Relaxed crystal structures

Zn4OS3 (P-43m), relaxed in HSE06:
{"group": "P-43m", "cell": {"a": 5.208}, "sites": [["Zn", "4e", 0.2273, 0.2273, 0.2273], ["O", "1a", 0, 0, 0], ["S", "3c", 0, 0.5, 0.5]]}

Cd4OS3 (P-43m), relaxed in HSE06:
{"group": "P-43m", "cell": {"a": 5.674}, "sites": [["Cd", "4e", 0.2287, 0.2287, 0.2287], ["O", "1a", 0, 0, 0], ["S", "3c", 0, 0.5, 0.5]]}

Zn4OSe3 (P-43m), relaxed in HSE06:
{"group": "P-43m", "cell": {"a": 5.413}, "sites": [["Zn", "4e", 0.2203, 0.2203, 0.2203], ["O", "1a", 0, 0, 0], ["Se", "3c", 0, 0.5, 0.5]]}

Cd4OSe3 (P-43m), relaxed in HSE06:
{"group": "P-43m", "cell": {"a": 5.864}, "sites": [["Cd", "4e", 0.2223, 0.2223, 0.2223], ["O", "1a", 0, 0, 0], ["Se", "3c", 0, 0.5, 0.5]]}

Zn4OTe3 (P-43m), relaxed in HSE06:
{"group": "P-43m", "cell": {"a": 5.747}, "sites": [["Zn", "4e", 0.2097, 0.2097, 0.2097], ["O", "1a", 0, 0, 0], ["Te", "3c", 0, 0.5, 0.5]]}
